Relaxed structures from a DFT study of Ag on Te's site in free-standing monolayer 2H-MoTe2

They can include metastable forms and reference structures, such as a clean host or a free molecule. Learned potentials proposed many of the starting structures, and made any amorphous part.

A slab (AgMo36Te71, charge +2, net moment 1 μB), relaxed in r2SCAN+rVV10:
108
Lattice="21.2375 0 0 -10.6187 18.3922 0 0 0 20" pbc="T T F"
Te -0.002 2.041 8.101
Te 3.528 2.069 8.145
Te 17.707 2.067 8.146
Te -8.875 17.367 8.143
Te 8.867 17.366 8.143
Te 10.618 2.046 8.23
Te 7.076 2.054 8.215
Te 14.159 2.053 8.214
Te -1.788 5.088 8.15
Te 1.787 5.088 8.151
Te 5.309 5.104 8.219
Te 8.85 5.113 8.227
Te 12.388 5.111 8.226
Te 15.928 5.103 8.222
Te -3.546 8.167 8.211
Te -0.002 8.156 8.208
Te 3.543 8.166 8.213
Te 7.083 8.172 8.229
Te 10.619 8.172 8.232
Te 14.154 8.172 8.228
Te -5.317 11.235 8.227
Te -1.776 11.234 8.216
Te 1.772 11.233 8.216
Te 5.312 11.233 8.226
Te 8.846 11.237 8.227
Te 12.386 11.238 8.226
Te -7.093 14.303 8.207
Te -3.546 14.305 8.217
Te -0.002 14.303 8.22
Te 3.54 14.304 8.217
Te 7.085 14.301 8.208
Te 10.614 14.306 8.225
Te -5.328 17.376 8.217
Te -1.775 17.376 8.213
Te 1.771 17.375 8.213
Te 5.321 17.375 8.218
Mo -0.005 0.036 9.908
Mo -1.732 3.039 9.914
Mo 1.729 3.039 9.914
Mo 3.465 0.045 9.96
Mo 7.068 0.013 10.007
Mo 14.163 0.014 10.008
Mo 17.767 0.044 9.961
Mo 5.273 3.048 10.002
Mo 15.962 3.044 10.003
Mo 8.841 3.072 10.023
Mo 12.396 3.071 10.023
Mo -3.518 6.112 10.001
Mo -0.001 6.053 9.96
Mo 3.518 6.111 10.002
Mo 7.074 6.126 10.024
Mo 10.62 6.127 10.03
Mo 14.162 6.127 10.023
Mo -1.774 9.179 10.006
Mo 1.77 9.177 10.006
Mo 5.305 9.183 10.022
Mo 8.851 9.197 10.029
Mo 12.386 9.198 10.029
Mo 15.931 9.183 10.022
Mo -7.087 12.274 10.021
Mo -3.546 12.261 10.016
Mo -0.002 12.25 10.012
Mo 3.542 12.26 10.017
Mo 7.08 12.272 10.022
Mo 10.616 12.258 10.022
Mo -5.334 15.32 10.006
Mo -1.776 15.335 10.013
Mo 1.771 15.334 10.013
Mo 5.327 15.319 10.007
Mo -8.852 15.364 10
Mo 8.843 15.365 10.001
Mo -0.002 18.384 10.017
Te 3.444 2.046 11.775
Te 7.052 2.046 11.809
Te 10.618 2.04 11.813
Te 14.183 2.045 11.811
Te 17.791 2.044 11.776
Te -1.728 5.03 11.767
Te 1.727 5.03 11.768
Te 5.29 5.094 11.804
Te 8.844 5.107 11.826
Te 12.395 5.106 11.827
Te 15.947 5.094 11.802
Te -3.527 8.15 11.81
Te -0.002 8.114 11.774
Te 3.524 8.149 11.809
Te 7.075 8.17 11.823
Te 10.619 8.173 11.828
Te 14.162 8.171 11.824
Te -5.312 11.238 11.814
Te -1.772 11.225 11.807
Te 1.768 11.224 11.807
Te 5.307 11.236 11.815
Te 8.845 11.246 11.825
Te 12.388 11.247 11.825
Te -7.1 14.328 11.813
Te -3.552 14.313 11.807
Te -0.003 14.303 11.805
Te 3.546 14.312 11.808
Te 7.092 14.326 11.814
Te 10.615 14.327 11.796
Te -5.365 17.397 11.767
Te -1.786 17.376 11.811
Te 1.781 17.375 11.812
Te 5.358 17.396 11.768
Te 8.891 17.45 11.772
Te -8.899 17.45 11.77
Ag -0.002 2.029 11.899

A slab (AgMo36Te71, charge +1), relaxed in r2SCAN+rVV10:
108
Lattice="21.2375 0 0 -10.6187 18.3922 0 0 0 20" pbc="T T F"
Te 0.001 2.044 8.104
Te 3.532 2.068 8.152
Te 7.078 2.054 8.218
Te 10.619 2.05 8.237
Te 14.161 2.054 8.218
Te 17.707 2.068 8.153
Te -1.786 5.09 8.152
Te 1.787 5.09 8.152
Te 5.31 5.109 8.229
Te 8.851 5.113 8.232
Te 12.388 5.113 8.232
Te 15.928 5.11 8.229
Te -3.546 8.168 8.217
Te 0.001 8.159 8.222
Te 3.547 8.168 8.217
Te 7.084 8.174 8.232
Te 10.619 8.175 8.24
Te 14.155 8.174 8.232
Te -5.314 11.237 8.237
Te -1.772 11.236 8.221
Te 1.774 11.236 8.221
Te 5.315 11.237 8.236
Te 8.852 11.237 8.231
Te 12.387 11.237 8.232
Te -7.088 14.302 8.217
Te -3.545 14.305 8.221
Te 0.001 14.306 8.23
Te 3.546 14.305 8.221
Te 7.089 14.302 8.217
Te 10.62 14.306 8.229
Te -8.873 17.365 8.152
Te -5.322 17.379 8.223
Te -1.772 17.376 8.221
Te 1.773 17.376 8.221
Te 5.323 17.379 8.222
Te 8.874 17.366 8.152
Mo 0.001 0.045 9.914
Mo -1.729 3.044 9.915
Mo 1.731 3.044 9.915
Mo 3.467 0.043 9.965
Mo 7.072 0.017 10.011
Mo 10.619 -0.002 10.021
Mo 14.166 0.017 10.011
Mo 17.771 0.043 9.965
Mo 5.279 3.05 10.006
Mo 8.836 3.072 10.027
Mo 12.402 3.072 10.027
Mo 15.96 3.05 10.006
Mo 0.001 6.047 9.965
Mo -3.51 6.112 10.005
Mo 3.511 6.112 10.005
Mo 7.08 6.132 10.027
Mo 10.619 6.128 10.033
Mo 14.158 6.132 10.027
Mo -1.779 9.182 10.011
Mo 1.78 9.182 10.011
Mo 5.308 9.182 10.026
Mo 8.847 9.198 10.033
Mo 12.392 9.198 10.033
Mo 15.93 9.182 10.026
Mo 0.001 12.25 10.017
Mo -3.537 12.263 10.021
Mo 3.538 12.263 10.021
Mo 7.091 12.27 10.026
Mo 10.619 12.261 10.027
Mo 14.148 12.27 10.026
Mo -5.326 15.326 10.011
Mo -1.78 15.334 10.017
Mo 1.781 15.334 10.017
Mo 5.328 15.326 10.011
Mo -8.85 15.362 10.005
Mo 8.852 15.363 10.005
Te 3.448 2.047 11.773
Te 7.053 2.047 11.813
Te 10.619 2.045 11.814
Te 14.186 2.047 11.813
Te 17.79 2.046 11.773
Te -1.725 5.029 11.773
Te 1.726 5.029 11.773
Te 5.292 5.1 11.801
Te 8.845 5.108 11.828
Te 12.394 5.108 11.828
Te 15.946 5.099 11.801
Te 0.001 8.117 11.77
Te -3.528 8.151 11.813
Te 3.529 8.151 11.812
Te 7.076 8.172 11.828
Te 10.619 8.175 11.827
Te 14.163 8.172 11.828
Te -5.309 11.24 11.813
Te -1.768 11.227 11.812
Te 1.769 11.227 11.811
Te 5.31 11.24 11.813
Te 8.85 11.245 11.828
Te 12.388 11.245 11.828
Te -7.094 14.327 11.813
Te -3.55 14.313 11.812
Te 0.001 14.306 11.804
Te 3.551 14.313 11.812
Te 7.095 14.327 11.813
Te 10.619 14.326 11.801
Te -8.896 17.449 11.773
Te -5.359 17.4 11.771
Te -1.781 17.377 11.812
Te 1.783 17.377 11.812
Te 5.36 17.4 11.771
Te 8.897 17.449 11.773
Ag 0.001 2.041 11.896

A slab (AgMo36Te71, charge +1, net moment 2 μB), relaxed in r2SCAN+rVV10:
108
Lattice="21.2375 0 0 -10.6187 18.3922 0 0 0 20" pbc="T T F"
Te -1.783 5.151 8.13
Te -8.821 17.338 8.132
Te -0.019 2.034 8.181
Te 17.689 2.046 8.201
Te 3.529 2.063 8.204
Te 1.781 5.091 8.203
Te 5.3 17.365 8.234
Te 8.847 17.361 8.202
Te 7.078 2.055 8.257
Te 10.614 2.051 8.27
Te 14.155 2.054 8.257
Te 5.305 5.107 8.271
Te 8.847 5.114 8.275
Te 12.386 5.113 8.275
Te 15.93 5.117 8.252
Te -3.545 8.18 8.257
Te 0.007 8.173 8.258
Te 3.548 8.169 8.257
Te 7.082 8.171 8.275
Te 10.616 8.173 8.275
Te 14.153 8.179 8.264
Te -5.309 11.241 8.266
Te -1.767 11.246 8.254
Te 1.777 11.242 8.261
Te 5.313 11.232 8.271
Te 8.852 11.236 8.275
Te 12.39 11.233 8.265
Te -7.078 14.298 8.258
Te -3.534 14.305 8.254
Te 0.003 14.308 8.264
Te 3.545 14.304 8.265
Te 7.086 14.297 8.258
Te 10.626 14.302 8.253
Te -5.308 17.378 8.259
Te -1.765 17.377 8.261
Te 1.771 17.377 8.265
Mo -1.769 3.183 9.923
Mo -10.518 18.337 9.923
Mo 3.473 0.02 10.005
Mo 17.698 0 10.012
Mo 1.732 3.045 9.968
Mo 5.282 3.048 10.048
Mo 15.951 3.07 10.034
Mo -3.495 6.106 10.031
Mo -0.016 6.064 10.004
Mo 3.51 6.117 10.048
Mo -1.773 9.198 10.045
Mo -5.31 15.324 10.045
Mo 8.864 15.343 10.035
Mo -8.849 15.377 10.033
Mo 7.08 0.016 10.05
Mo 10.62 0.006 10.062
Mo 14.177 0.007 10.05
Mo 8.839 3.07 10.067
Mo 12.391 3.064 10.064
Mo 7.074 6.128 10.07
Mo 10.618 6.133 10.072
Mo 14.169 6.139 10.06
Mo 1.784 9.19 10.05
Mo 5.308 9.185 10.067
Mo 8.85 9.195 10.073
Mo 12.388 9.195 10.069
Mo 15.925 9.193 10.06
Mo -3.535 12.265 10.057
Mo 0.003 12.258 10.056
Mo 3.545 12.261 10.062
Mo 7.079 12.265 10.065
Mo 10.631 12.267 10.061
Mo 14.154 12.261 10.06
Mo -1.772 15.332 10.056
Mo 1.775 15.33 10.058
Mo 5.325 15.34 10.05
Ag -0.073 2.004 11.834
Te 3.449 2.036 11.812
Te 14.188 2.051 11.845
Te 17.793 2.06 11.78
Te 1.718 5.036 11.812
Te -1.728 5.072 11.849
Te 5.285 5.096 11.845
Te 15.956 5.108 11.834
Te 0.003 8.132 11.808
Te -3.528 8.154 11.835
Te -7.091 14.326 11.836
Te 0.001 14.306 11.85
Te 3.552 14.312 11.85
Te 7.099 14.326 11.846
Te 10.631 14.33 11.835
Te -8.861 17.426 11.85
Te -5.345 17.395 11.809
Te 1.782 17.379 11.85
Te 5.331 17.383 11.841
Te 8.91 17.444 11.78
Te 7.055 2.045 11.855
Te 10.616 2.046 11.86
Te 8.844 5.108 11.868
Te 12.399 5.11 11.859
Te 3.528 8.154 11.855
Te 7.076 8.171 11.868
Te 10.62 8.175 11.87
Te 14.164 8.176 11.864
Te -5.305 11.242 11.853
Te -1.766 11.234 11.851
Te 1.771 11.232 11.852
Te 5.31 11.237 11.861
Te 8.854 11.248 11.86
Te 12.392 11.243 11.864
Te -3.544 14.312 11.851
Te -1.776 17.377 11.852

A slab (AgMo36Te71, net moment 1 μB), relaxed in r2SCAN+rVV10:
108
Lattice="21.2375 0 0 -10.6187 18.3922 0 0 0 20" pbc="T T F"
Te -1.786 5.139 8.143
Te -8.834 17.343 8.145
Te -0.021 2.033 8.151
Te 3.525 2.061 8.191
Te 7.073 2.052 8.249
Te 14.155 2.05 8.243
Te 17.688 2.054 8.179
Te 1.777 5.086 8.193
Te 15.928 5.114 8.248
Te -3.546 8.185 8.235
Te 0.004 8.175 8.242
Te 3.543 8.165 8.25
Te -1.767 11.244 8.242
Te 1.776 11.241 8.247
Te -7.074 14.295 8.235
Te -3.535 14.305 8.241
Te 3.544 14.304 8.25
Te 7.083 14.299 8.244
Te 10.623 14.303 8.249
Te -5.307 17.373 8.242
Te -1.766 17.375 8.247
Te 1.771 17.375 8.25
Te 5.314 17.373 8.242
Te 8.855 17.358 8.181
Te 10.615 2.049 8.267
Te 5.303 5.105 8.262
Te 8.845 5.111 8.265
Te 12.385 5.112 8.261
Te 7.079 8.17 8.266
Te 10.616 8.173 8.271
Te 14.154 8.177 8.253
Te -5.309 11.24 8.256
Te 5.313 11.234 8.267
Te 8.849 11.236 8.261
Te 12.388 11.235 8.253
Te 0.005 14.308 8.255
Mo -1.761 3.131 9.912
Mo -10.555 18.372 9.914
Mo 3.488 0.02 9.989
Mo 7.08 0.009 10.037
Mo 14.164 0.01 10.037
Mo 17.735 0.022 9.996
Mo 1.716 3.031 9.952
Mo 5.276 3.048 10.037
Mo 15.947 3.056 10.021
Mo -3.504 6.131 10.016
Mo -0.009 6.077 9.989
Mo 3.508 6.11 10.037
Mo 14.159 6.138 10.047
Mo -5.308 9.19 10.045
Mo -1.778 9.196 10.03
Mo 1.777 9.192 10.038
Mo -3.533 12.266 10.041
Mo 0.002 12.255 10.042
Mo 3.537 12.264 10.05
Mo 10.625 12.259 10.048
Mo 14.153 12.266 10.045
Mo -5.314 15.32 10.03
Mo -1.775 15.332 10.042
Mo 1.779 15.332 10.046
Mo 5.32 15.327 10.038
Mo 8.851 15.348 10.022
Mo -8.832 15.359 10.017
Mo 0 18.389 10.049
Mo 8.834 3.069 10.057
Mo 12.398 3.068 10.053
Mo 7.073 6.127 10.06
Mo 10.617 6.126 10.062
Mo 5.304 9.182 10.057
Mo 8.844 9.197 10.062
Mo 12.393 9.199 10.056
Mo 7.087 12.269 10.054
Ag -0.056 2.013 11.85
Te 3.441 2.03 11.797
Te 7.05 2.041 11.84
Te 10.619 2.043 11.841
Te 14.189 2.048 11.835
Te 17.795 2.063 11.775
Te 1.709 5.028 11.795
Te -1.732 5.062 11.809
Te 5.282 5.093 11.834
Te 15.956 5.104 11.812
Te -0.002 8.134 11.796
Te -3.528 8.159 11.828
Te 3.522 8.15 11.84
Te 14.166 8.174 11.848
Te -5.306 11.242 11.833
Te -1.768 11.232 11.834
Te 1.768 11.232 11.84
Te 5.309 11.24 11.842
Te 12.392 11.247 11.849
Te -7.087 14.324 11.828
Te -3.545 14.311 11.834
Te 0.001 14.306 11.831
Te 3.551 14.313 11.84
Te 7.097 14.33 11.836
Te 10.629 14.332 11.813
Te -8.87 17.428 11.81
Te -5.346 17.39 11.795
Te -1.778 17.373 11.839
Te 1.782 17.377 11.839
Te 5.347 17.393 11.807
Te 8.915 17.446 11.775
Te 8.842 5.105 11.857
Te 12.399 5.108 11.85
Te 7.072 8.17 11.857
Te 10.621 8.176 11.852
Te 8.853 11.249 11.851

A slab (AgMo36Te71, net moment 3 μB), relaxed in r2SCAN+rVV10:
108
Lattice="21.2375 0 0 -10.6187 18.3922 0 0 0 20" pbc="T T F"
Te -1.776 5.155 8.139
Te -8.813 17.342 8.139
Te 0.002 2.045 8.192
Te 3.57 2.033 8.172
Te 7.093 2.046 8.241
Te 17.67 2.032 8.182
Te 1.776 5.142 8.171
Te 15.928 5.113 8.242
Te 0.003 8.191 8.244
Te 3.548 8.186 8.242
Te 10.622 14.304 8.243
Te -5.294 17.366 8.245
Te 5.285 17.357 8.221
Te 8.824 17.353 8.181
Te 10.617 2.047 8.261
Te 14.15 2.048 8.25
Te 5.306 5.108 8.257
Te 8.851 5.112 8.265
Te 12.388 5.112 8.268
Te -3.544 8.179 8.259
Te 7.082 8.176 8.265
Te 10.617 8.174 8.27
Te 14.155 8.178 8.265
Te -5.309 11.241 8.266
Te -1.77 11.25 8.252
Te 1.773 11.249 8.255
Te 5.311 11.238 8.261
Te 8.851 11.238 8.269
Te 12.389 11.236 8.265
Te -7.078 14.3 8.259
Te -3.532 14.301 8.252
Te 0.001 14.306 8.258
Te 3.537 14.302 8.256
Te 7.078 14.297 8.25
Te -1.761 17.369 8.255
Te 1.765 17.371 8.255
Mo -1.813 3.149 9.909
Mo 1.819 3.095 9.916
Mo -10.57 18.313 9.909
Mo 3.51 -0.002 10
Mo 7.088 0.009 10.04
Mo 5.3 3.036 10.023
Mo 15.947 3.065 10.023
Mo -3.508 6.1 10.025
Mo -0.017 6.108 10
Mo 3.509 6.138 10.023
Mo -1.767 9.207 10.041
Mo 1.781 9.2 10.04
Mo -5.299 15.325 10.042
Mo 5.312 15.337 10.04
Mo 8.856 15.344 10.024
Mo -8.859 15.371 10.025
Mo 3.549 18.389 10.04
Mo 7.058 18.381 10.003
Mo 10.622 0.003 10.054
Mo 8.845 3.066 10.055
Mo 12.389 3.063 10.056
Mo 7.078 6.131 10.053
Mo 10.619 6.132 10.064
Mo 14.171 6.131 10.054
Mo 5.307 9.194 10.056
Mo 8.849 9.196 10.064
Mo 12.386 9.195 10.065
Mo 15.925 9.195 10.058
Mo -3.535 12.265 10.056
Mo 0 12.263 10.052
Mo 3.542 12.264 10.054
Mo 7.076 12.264 10.056
Mo 10.625 12.272 10.054
Mo 14.155 12.26 10.058
Mo -1.769 15.327 10.052
Mo 1.771 15.328 10.052
Ag -0.025 2.03 11.745
Te 3.468 2.041 11.793
Te 7.059 2.044 11.84
Te 14.184 2.046 11.831
Te 17.775 2.042 11.78
Te 1.73 5.05 11.793
Te -1.727 5.058 11.823
Te 5.278 5.092 11.812
Te 15.956 5.097 11.828
Te -3.525 8.149 11.827
Te 0.005 8.151 11.809
Te 3.529 8.157 11.84
Te -1.767 11.236 11.849
Te 1.771 11.235 11.844
Te -7.094 14.331 11.827
Te -3.541 14.31 11.849
Te 0.001 14.306 11.847
Te 3.547 14.31 11.843
Te 7.093 14.327 11.832
Te 10.622 14.336 11.828
Te -8.872 17.435 11.823
Te -5.328 17.387 11.809
Te -1.773 17.375 11.844
Te 1.778 17.375 11.843
Te 5.318 17.376 11.832
Te 8.885 17.439 11.781
Te 10.617 2.044 11.851
Te 8.84 5.106 11.853
Te 12.397 5.107 11.85
Te 7.072 8.169 11.854
Te 10.617 8.174 11.861
Te 14.163 8.171 11.856
Te -5.306 11.242 11.851
Te 5.308 11.239 11.851
Te 8.851 11.249 11.851
Te 12.387 11.246 11.856

A slab (AgMo36Te71, charge +1), relaxed in HSE06:
108
Lattice="21.0747 0 0 -10.5374 18.2512 0 0 0 20" pbc="T T F"
Te 0 2.028 8.062
Te 3.499 2.055 8.12
Te 17.576 2.055 8.12
Te -1.773 5.045 8.12
Te 1.773 5.045 8.119
Te -8.811 17.237 8.12
Te 8.811 17.236 8.12
Te 7.022 2.039 8.176
Te 10.537 2.035 8.197
Te 14.053 2.039 8.176
Te 5.27 5.071 8.188
Te 8.783 5.074 8.19
Te 12.292 5.074 8.19
Te 15.805 5.071 8.188
Te -3.52 8.104 8.176
Te 0 8.095 8.182
Te 3.52 8.104 8.176
Te 7.029 8.112 8.19
Te 10.537 8.112 8.201
Te 14.045 8.112 8.19
Te -1.76 11.149 8.178
Te 1.76 11.149 8.178
Te -5.274 11.151 8.196
Te 5.274 11.151 8.196
Te 8.784 11.151 8.19
Te 12.291 11.151 8.19
Te -7.036 14.194 8.176
Te -3.519 14.196 8.178
Te 0 14.196 8.189
Te 3.518 14.196 8.178
Te 7.035 14.194 8.176
Te 10.537 14.195 8.188
Te -5.283 17.246 8.182
Te -1.759 17.243 8.178
Te 1.759 17.243 8.179
Te 5.283 17.246 8.182
Mo 3.441 0.042 9.92
Mo 17.634 0.042 9.92
Mo 0 0.059 9.876
Mo -1.706 3.013 9.876
Mo 1.706 3.014 9.876
Mo 0 6.001 9.92
Mo 7.018 0.017 9.962
Mo 14.056 0.017 9.962
Mo 5.239 3.03 9.959
Mo 8.767 3.049 9.978
Mo 12.308 3.049 9.978
Mo 15.836 3.03 9.958
Mo -3.486 6.064 9.958
Mo 3.486 6.064 9.958
Mo 7.026 6.085 9.979
Mo 10.537 6.08 9.985
Mo 14.048 6.085 9.979
Mo -1.767 9.112 9.962
Mo 1.767 9.112 9.962
Mo 5.267 9.11 9.978
Mo 8.778 9.128 9.985
Mo 12.297 9.128 9.985
Mo 15.807 9.111 9.977
Mo -3.509 12.17 9.971
Mo 0 12.154 9.967
Mo 3.509 12.17 9.971
Mo 7.038 12.177 9.978
Mo 10.537 12.167 9.979
Mo 14.037 12.177 9.978
Mo -8.785 15.243 9.959
Mo -5.286 15.208 9.962
Mo -1.768 15.217 9.967
Mo 1.768 15.217 9.967
Mo 5.286 15.208 9.962
Mo 8.785 15.243 9.959
Mo 0 18.248 9.972
Te 3.426 2.03 11.721
Te 17.649 2.03 11.72
Te -1.714 4.995 11.72
Te 1.714 4.995 11.72
Te 5.254 5.062 11.748
Te 15.821 5.062 11.748
Te 0 8.058 11.715
Te 0 14.196 11.746
Te 10.537 14.213 11.748
Te -8.825 17.313 11.721
Te -5.316 17.265 11.716
Te 5.315 17.265 11.716
Te 8.825 17.312 11.721
Te 6.999 2.031 11.758
Te 10.537 2.029 11.756
Te 14.076 2.031 11.758
Te 8.777 5.069 11.773
Te 12.298 5.069 11.773
Te -3.502 8.088 11.757
Te 3.502 8.089 11.757
Te 7.021 8.109 11.773
Te 10.537 8.112 11.771
Te 14.054 8.109 11.773
Te -1.755 11.141 11.755
Te 1.755 11.141 11.755
Te -5.269 11.154 11.756
Te 5.269 11.154 11.756
Te 8.782 11.159 11.773
Te 12.293 11.159 11.773
Te -7.04 14.217 11.758
Te -3.523 14.203 11.756
Te 3.523 14.203 11.756
Te 7.04 14.217 11.758
Te -1.768 17.243 11.756
Te 1.768 17.243 11.756
Ag 0 2.027 11.938

A slab (AgMo36Te71, charge +1, net moment 2 μB), relaxed in HSE06:
108
Lattice="21.0747 0 0 -10.5374 18.2512 0 0 0 20" pbc="T T F"
Te -1.771 5.108 8.112
Te -8.755 17.206 8.111
Te -0.013 2.021 8.163
Te 3.502 2.046 8.186
Te 7.025 2.039 8.233
Te 10.53 2.035 8.247
Te 14.043 2.034 8.237
Te 17.549 2.024 8.202
Te 1.767 5.052 8.187
Te 5.268 5.069 8.248
Te 8.782 5.075 8.25
Te 15.807 5.08 8.228
Te -3.52 8.111 8.243
Te 0.006 8.107 8.241
Te 3.521 8.106 8.233
Te 7.03 8.11 8.25
Te 14.044 8.116 8.243
Te 5.27 11.144 8.247
Te 12.295 11.147 8.243
Te -5.27 11.153 8.248
Te -1.757 11.155 8.236
Te 1.759 11.153 8.239
Te -7.029 14.19 8.243
Te -3.512 14.194 8.235
Te -0.002 14.194 8.243
Te 3.512 14.19 8.244
Te 7.026 14.186 8.237
Te 10.547 14.191 8.228
Te -5.269 17.245 8.241
Te -1.755 17.24 8.239
Te 1.751 17.24 8.244
Te 5.242 17.222 8.199
Te 8.771 17.227 8.202
Te 12.294 5.074 8.254
Te 10.536 8.111 8.252
Te 8.785 11.151 8.254
Mo 1.723 3.023 9.945
Mo -1.738 3.172 9.909
Mo -10.416 18.202 9.908
Mo 3.444 0.021 9.981
Mo 7.026 0.018 10.022
Mo 10.534 0.006 10.032
Mo 5.244 3.025 10.019
Mo 8.77 3.048 10.036
Mo 12.293 3.038 10.034
Mo 15.813 3.06 10.008
Mo -3.471 6.048 10.01
Mo -0.016 6.014 9.982
Mo 3.485 6.071 10.019
Mo 7.024 6.084 10.038
Mo 10.537 6.087 10.042
Mo 14.065 6.092 10.033
Mo -1.759 9.123 10.02
Mo 1.772 9.118 10.022
Mo 5.268 9.113 10.036
Mo 8.783 9.124 10.042
Mo 12.292 9.125 10.04
Mo 15.799 9.12 10.034
Mo -3.509 12.169 10.031
Mo -0.001 12.161 10.028
Mo 3.516 12.161 10.032
Mo 7.021 12.169 10.034
Mo 10.552 12.176 10.032
Mo 14.041 12.164 10.034
Mo -5.272 15.208 10.02
Mo -1.763 15.212 10.028
Mo 1.756 15.209 10.029
Mo 5.276 15.228 10.021
Mo 8.8 15.206 10.008
Mo -8.792 15.263 10.009
Mo 3.532 18.248 10.021
Mo 6.986 18.229 9.988
Te 17.635 2.037 11.737
Te 8.825 17.296 11.736
Te 3.434 2.021 11.779
Te 7.003 2.031 11.819
Te 10.532 2.031 11.823
Te 14.07 2.031 11.808
Te -1.714 5.038 11.833
Te 1.711 5.005 11.779
Te 5.251 5.06 11.806
Te 8.777 5.07 11.829
Te 12.303 5.07 11.821
Te 15.829 5.07 11.808
Te -3.503 8.088 11.801
Te 0.005 8.071 11.775
Te 3.504 8.092 11.819
Te 7.023 8.109 11.829
Te 10.538 8.112 11.833
Te 14.052 8.112 11.83
Te -1.755 11.145 11.818
Te 1.756 11.144 11.816
Te 5.268 11.147 11.823
Te -5.267 11.155 11.819
Te 8.786 11.162 11.821
Te 12.295 11.155 11.83
Te -7.04 14.216 11.801
Te -3.52 14.201 11.817
Te -0.003 14.194 11.815
Te 3.519 14.197 11.811
Te 7.038 14.211 11.807
Te 10.549 14.215 11.808
Te -1.765 17.242 11.816
Te 1.761 17.243 11.811
Te 5.269 17.238 11.822
Te -8.787 17.29 11.833
Te -5.301 17.262 11.775
Ag -0.055 1.996 11.889

A slab (AgMo36Te71, net moment 1 μB), relaxed in HSE06:
108
Lattice="21.0747 0 0 -10.5374 18.2512 0 0 0 20" pbc="T T F"
Te -0.02 2.017 8.11
Te 17.557 2.037 8.147
Te -1.772 5.092 8.112
Te -8.77 17.213 8.11
Te 8.786 17.228 8.146
Te 3.489 2.047 8.155
Te 7.016 2.035 8.198
Te 10.534 2.032 8.214
Te 14.047 2.032 8.193
Te 1.761 5.041 8.157
Te 5.261 5.066 8.211
Te 8.778 5.071 8.209
Te 12.293 5.072 8.208
Te 15.808 5.074 8.206
Te -3.518 8.119 8.193
Te 0.002 8.109 8.203
Te 3.514 8.1 8.2
Te 7.024 8.108 8.208
Te 10.536 8.111 8.216
Te 14.048 8.114 8.203
Te 5.27 11.148 8.214
Te -5.269 11.153 8.212
Te -1.756 11.156 8.197
Te 1.759 11.152 8.199
Te 8.782 11.152 8.207
Te 12.295 11.15 8.202
Te -7.021 14.187 8.191
Te -3.51 14.194 8.196
Te 0.001 14.196 8.209
Te 3.514 14.193 8.2
Te 7.027 14.191 8.193
Te 10.542 14.195 8.204
Te -5.271 17.24 8.201
Te -1.756 17.24 8.198
Te 1.756 17.24 8.2
Te 5.27 17.238 8.194
Mo 3.461 0.022 9.944
Mo 1.695 3.007 9.913
Mo -1.735 3.103 9.877
Mo -0.006 6.029 9.947
Mo -10.474 18.24 9.875
Mo 7.025 0.011 9.983
Mo 14.051 0.008 9.982
Mo 17.588 0.014 9.95
Mo 5.237 3.027 9.982
Mo 8.765 3.046 9.995
Mo 12.303 3.044 9.993
Mo 15.818 3.033 9.971
Mo -3.477 6.083 9.971
Mo 3.484 6.063 9.983
Mo 7.021 6.082 9.996
Mo 10.535 6.078 9.998
Mo 14.049 6.092 9.991
Mo -1.766 9.126 9.982
Mo 1.766 9.122 9.984
Mo 5.264 9.109 9.995
Mo 8.775 9.127 9.998
Mo 12.299 9.129 9.996
Mo 15.806 9.117 9.993
Mo -3.505 12.172 9.99
Mo 0.001 12.158 9.989
Mo 3.507 12.168 9.991
Mo 7.031 12.174 9.992
Mo 10.544 12.163 9.99
Mo 14.043 12.172 9.992
Mo -8.764 15.239 9.968
Mo -5.273 15.201 9.98
Mo -1.764 15.215 9.988
Mo 1.764 15.214 9.989
Mo 5.276 15.207 9.982
Mo 8.78 15.225 9.969
Mo -0.002 18.246 9.991
Te 3.424 2.017 11.742
Te 17.645 2.044 11.72
Te 1.703 4.997 11.743
Te 0 8.075 11.739
Te -5.301 17.255 11.737
Te 5.296 17.253 11.75
Te 8.837 17.301 11.719
Te 6.999 2.027 11.776
Te 10.535 2.028 11.773
Te 14.073 2.03 11.774
Te -1.72 5.029 11.761
Te 5.249 5.058 11.77
Te 8.775 5.067 11.786
Te 12.3 5.069 11.782
Te 15.827 5.066 11.753
Te -3.503 8.097 11.773
Te 3.5 8.089 11.777
Te 7.02 8.108 11.786
Te 10.537 8.112 11.78
Te 14.054 8.111 11.786
Te -1.755 11.147 11.777
Te 1.756 11.146 11.778
Te -5.267 11.155 11.772
Te 5.268 11.152 11.773
Te 8.784 11.161 11.781
Te 12.295 11.158 11.785
Te -7.033 14.211 11.771
Te -3.518 14.201 11.776
Te 0 14.196 11.769
Te 3.521 14.2 11.776
Te 7.038 14.215 11.772
Te 10.545 14.216 11.752
Te -1.764 17.241 11.777
Te 1.764 17.242 11.776
Te -8.799 17.289 11.759
Ag -0.052 1.994 11.89
